Relaxed structures: P-4m2 CdZnTe2(112) [zincblende (110)] on Cc Cu2SiS3(010)

2 cells of CdZnTe2(112) on 3 of Cu2SiS3(010), with [1-10] along [100]; the film is strained by +1.1% and −1.0% in the plane and +0.0% along its normal. The learned potential PET-MAD placed the film on the substrate, for up to three pairs of terminations. DFT then relaxed up to 6 Å on each side of the interface, with the rest of the substrate held and the rest of the film rigid, and the same atoms of each slab alone.

The interface (20 Cd, 48 Cu, 72 S, 24 Si, 40 Te and 20 Zn atoms), relaxed in r2SCAN+rVV10:
224
Lattice="-1.9758 5.9656 0 -16.8234 -5.9656 0 0 0 57.6" pbc="T T F"
S -16.695 -3.639 7.272
S -10.429 -3.639 7.272
S -6.138 2.327 7.272
S -14.73 -0.773 7.404
S -8.464 -0.773 7.404
S -2.197 -0.773 7.404
Si -15.069 -2.683 8.119
Si -8.803 -2.683 8.119
Si -4.512 3.282 8.119
Cu -12.928 0.334 8.15
Cu -6.662 0.334 8.15
Cu -0.395 0.334 8.15
S -13.631 -3.644 9.289
Cu -17.611 -2.998 9.254
Cu -11.344 -2.998 9.254
S -9.34 2.322 9.289
S -3.074 2.322 9.289
Cu -7.054 2.967 9.254
Cu -15.604 -0.008 9.38
Cu -9.337 -0.008 9.38
Cu -3.071 -0.008 9.38
S -17.798 -0.695 9.556
S -11.531 -0.695 9.556
S -5.265 -0.695 9.556
Si -16.727 -5.835 11.245
Cu -14.659 -2.973 11.195
Cu -8.393 -2.973 11.195
Si -12.436 0.13 11.245
Si -6.17 0.13 11.245
Cu -4.102 2.993 11.195
S -16.816 -3.738 11.282
S -10.549 -3.738 11.282
S -6.259 2.228 11.282
S -14.531 -0.656 11.352
S -8.264 -0.656 11.352
S -1.998 -0.656 11.352
S -17.667 -0.666 13.04
S -11.401 -0.666 13.04
S -5.134 -0.666 13.04
S -13.692 -3.732 13.133
Si -15.581 0.141 13.138
Si -9.314 0.141 13.138
Si -3.048 0.141 13.138
S -9.402 2.234 13.133
S -3.135 2.234 13.133
Cu -17.81 -2.976 13.17
Cu -11.544 -2.976 13.17
Cu -7.253 2.99 13.17
S -14.692 -0.691 14.844
S -8.426 -0.691 14.844
S -2.16 -0.691 14.844
Cu -12.546 0.014 14.911
Cu -6.279 0.014 14.911
Cu -0.013 0.014 14.911
Cu -14.691 -2.968 15.025
Cu -8.425 -2.968 15.025
Cu -4.134 2.997 15.025
S -16.838 -3.674 15.092
S -10.571 -3.674 15.092
S -6.281 2.292 15.092
Si -17.726 -2.842 16.797
Si -11.46 -2.842 16.797
S -17.813 -0.749 16.802
S -11.547 -0.749 16.802
S -5.28 -0.749 16.802
Cu -15.665 0.007 16.766
Cu -9.399 0.007 16.766
Cu -3.132 0.007 16.766
Si -7.169 3.124 16.797
S -13.546 -3.649 16.896
S -9.255 2.317 16.896
S -2.989 2.317 16.896
S -16.679 -3.649 18.573
S -10.413 -3.649 18.573
S -6.122 2.317 18.573
Cu -16.822 -5.959 18.703
Si -14.593 -2.842 18.672
Si -8.326 -2.842 18.672
S -14.68 -0.749 18.667
S -8.414 -0.749 18.667
S -2.147 -0.749 18.667
Cu -12.532 0.007 18.703
Cu -6.265 0.007 18.703
Si -4.036 3.124 18.672
S -13.704 -3.674 20.377
Cu -11.558 -2.968 20.444
S -9.414 2.292 20.377
S -3.147 2.292 20.377
Cu -7.267 2.997 20.444
Cu -1.001 2.997 20.444
S -17.826 -0.691 20.625
S -11.559 -0.691 20.625
S -5.293 -0.691 20.625
Cu -15.679 0.014 20.558
Cu -9.412 0.014 20.558
Cu -3.146 0.014 20.558
Si -16.738 -5.825 22.331
S -16.825 -3.732 22.336
S -10.559 -3.732 22.336
Cu -14.677 -2.976 22.299
Cu -8.411 -2.976 22.299
Si -12.448 0.141 22.331
Si -6.181 0.141 22.331
S -6.268 2.234 22.336
Cu -4.12 2.99 22.299
S -14.534 -0.666 22.429
S -8.268 -0.666 22.429
S -2.001 -0.666 22.429
S -11.378 -0.701 24.06
S -5.13 -0.672 24.117
S -17.698 -0.64 24.139
S -3.098 2.244 24.144
S -13.675 -3.743 24.179
Si -15.596 0.123 24.222
Si -9.299 0.15 24.234
Si -3.045 0.152 24.186
S -9.432 2.244 24.227
Cu -7.286 2.988 24.232
Cu -11.502 -3.06 24.301
Cu -17.775 -2.966 24.283
Cu -12.698 0.2 25.721
S -14.723 -0.745 25.914
S -2.144 -0.675 25.891
Cu -4.213 3.011 25.941
Cu -14.772 -3.014 26.023
S -8.425 -0.633 25.993
Cu -16.813 -5.877 26.08
Cu -6.194 -0.071 26.104
S -6.284 2.205 26.11
S -10.49 -3.606 26.226
Cu -8.34 -2.916 26.215
S -16.905 -3.606 26.273
Cu -3.399 0.394 27.425
S -11.673 -0.69 27.467
Cu -9.682 0.318 27.748
S -13.589 -3.797 27.775
Si -11.656 -2.8 27.862
S -3.165 2.559 27.862
Si -7.144 2.931 27.883
Si -1.131 3.279 27.892
S -5.142 -0.887 27.984
S -17.808 -0.606 27.992
Cu -15.547 -0.104 28.038
S -9.205 2.522 28.125
Cd -6.925 -0.743 29.9
Zn -3.257 1.323 29.948
Te -5.919 1.96 30.046
Cd -14.64 -3.501 30.132
Te -13.915 -0.857 30.058
Zn -11.432 -2.288 30.192
Te -9.65 -0.326 30.224
Te -17.584 -3.463 30.285
Te -2.529 -0.567 31.849
Cd -1.709 4.668 31.899
Cd -10.103 1.679 32.117
Te -10.879 -3.731 32.293
Te -14.846 -5.082 32.41
Te -6.568 -1.966 32.392
Zn -14.353 0.032 32.429
Zn -6.053 3.312 32.355
Cd -2.724 0.883 34.328
Te -5.462 1.652 34.322
Te -1.244 3.282 34.428
Zn -15.569 -3.546 34.452
Cd -11.155 -2.005 34.45
Te -13.907 -1.48 34.477
Zn -7.081 -0.46 34.505
Te -9.583 0.292 34.538
Te -15.053 -5.052 36.575
Te -6.642 -2.069 36.575
Cd -14.315 0.211 36.661
Zn -10.124 1.7 36.67
Cd -5.903 3.193 36.661
Zn -1.713 4.683 36.67
Te -10.674 -3.487 36.761
Te -2.263 -0.504 36.761
Te -9.694 0.182 38.81
Te -1.283 3.165 38.81
Cd -15.392 -3.504 38.895
Zn -11.201 -2.015 38.905
Cd -6.98 -0.521 38.895
Zn -2.789 0.968 38.905
Te -13.727 -1.237 38.995
Te -5.315 1.746 38.995
Te -10.771 -3.533 41.044
Te -2.359 -0.55 41.044
Zn -14.254 0.236 41.14
Cd -10.033 1.729 41.13
Zn -5.842 3.219 41.14
Cd -1.621 4.712 41.13
Te -14.804 -4.952 41.23
Te -6.392 -1.969 41.23
Te -13.824 -1.282 43.279
Te -5.412 1.7 43.279
Zn -15.331 -3.479 43.375
Cd -11.11 -1.986 43.365
Zn -6.919 -0.497 43.375
Cd -2.698 0.997 43.365
Te -17.856 -2.701 43.465
Te -9.444 0.282 43.465
Te -14.9 -4.997 45.514
Te -6.489 -2.015 45.514
Zn -18.383 -1.229 45.61
Cd -14.162 0.265 45.6
Zn -9.972 1.754 45.61
Cd -5.75 3.248 45.6
Te -10.524 -3.432 45.719
Te -2.113 -0.449 45.719
Te -9.519 0.198 47.709
Te -1.107 3.181 47.709
Cd -15.219 -3.526 47.933
Zn -11.04 -1.981 47.904
Te -13.575 -1.214 47.903
Cd -6.807 -0.543 47.933
Zn -2.629 1.002 47.904
Te -5.164 1.768 47.903
Cd -18.473 -0.776 49.525
Zn -14.217 0.729 49.49
Cd -10.061 2.207 49.525
Zn -5.806 3.712 49.49
Te -10.727 -3.257 50.18
Te -2.316 -0.274 50.18
Te -14.65 -4.858 50.344
Te -6.238 -1.875 50.344

The strained slab of P-4m2 CdZnTe2(112) [zincblende (110)] alone (20 Cd, 40 Te and 20 Zn atoms), relaxed in r2SCAN+rVV10:
80
Lattice="-1.9758 5.9656 0 -16.8234 -5.9656 0 0 0 34.56" pbc="T T F"
Te -9.854 0.148 6.956
Te -1.442 3.131 6.956
Te -13.91 -1.028 7.129
Te -5.499 1.955 7.129
Cd -15.64 -3.081 7.784
Zn -11.499 -1.643 7.83
Cd -7.229 -0.099 7.784
Zn -3.088 1.34 7.83
Cd -10.17 1.632 9.315
Cd -1.758 4.615 9.315
Te -10.908 -3.596 9.426
Te -2.496 -0.613 9.426
Zn -14.396 0.168 9.417
Zn -5.985 3.151 9.417
Te -14.949 -5.04 9.604
Te -6.538 -2.057 9.604
Te -13.964 -1.344 11.59
Te -5.552 1.639 11.59
Zn -15.484 -3.536 11.73
Cd -11.239 -2.013 11.734
Zn -7.072 -0.553 11.73
Cd -2.827 0.97 11.734
Te -9.592 0.26 11.752
Te -1.18 3.243 11.752
Te -15.037 -5.066 13.836
Te -6.625 -2.084 13.836
Cd -14.299 0.196 13.921
Zn -10.108 1.685 13.931
Cd -5.887 3.179 13.921
Zn -1.696 4.668 13.931
Te -10.658 -3.502 14.021
Te -2.246 -0.519 14.021
Te -9.678 0.167 16.07
Te -1.266 3.15 16.07
Cd -15.376 -3.519 16.156
Zn -11.185 -2.03 16.166
Cd -6.964 -0.536 16.156
Zn -2.773 0.953 16.166
Te -13.711 -1.251 16.256
Te -5.299 1.731 16.256
Te -10.755 -3.548 18.305
Te -2.343 -0.565 18.305
Zn -14.238 0.221 18.401
Cd -10.017 1.715 18.391
Zn -5.826 3.204 18.401
Cd -1.605 4.697 18.391
Te -14.787 -4.966 18.491
Te -6.376 -1.983 18.491
Te -13.807 -1.297 20.54
Te -5.396 1.686 20.54
Zn -15.314 -3.494 20.636
Cd -11.093 -2.001 20.626
Zn -6.903 -0.511 20.636
Cd -2.682 0.982 20.626
Te -17.84 -2.716 20.726
Te -9.428 0.267 20.726
Te -14.884 -5.012 22.775
Te -6.473 -2.029 22.775
Zn -18.367 -1.243 22.87
Cd -14.146 0.25 22.861
Zn -9.955 1.74 22.87
Cd -5.734 3.233 22.861
Te -10.508 -3.447 22.98
Te -2.096 -0.464 22.98
Te -9.502 0.184 24.97
Te -1.091 3.167 24.97
Cd -15.202 -3.541 25.194
Zn -11.024 -1.996 25.164
Te -13.559 -1.229 25.164
Cd -6.79 -0.558 25.194
Zn -2.612 0.987 25.164
Te -5.147 1.754 25.164
Cd -18.457 -0.791 26.786
Zn -14.201 0.715 26.751
Cd -10.045 2.192 26.786
Zn -5.789 3.697 26.751
Te -10.711 -3.272 27.441
Te -2.3 -0.289 27.441
Te -14.634 -4.873 27.604
Te -6.222 -1.89 27.604
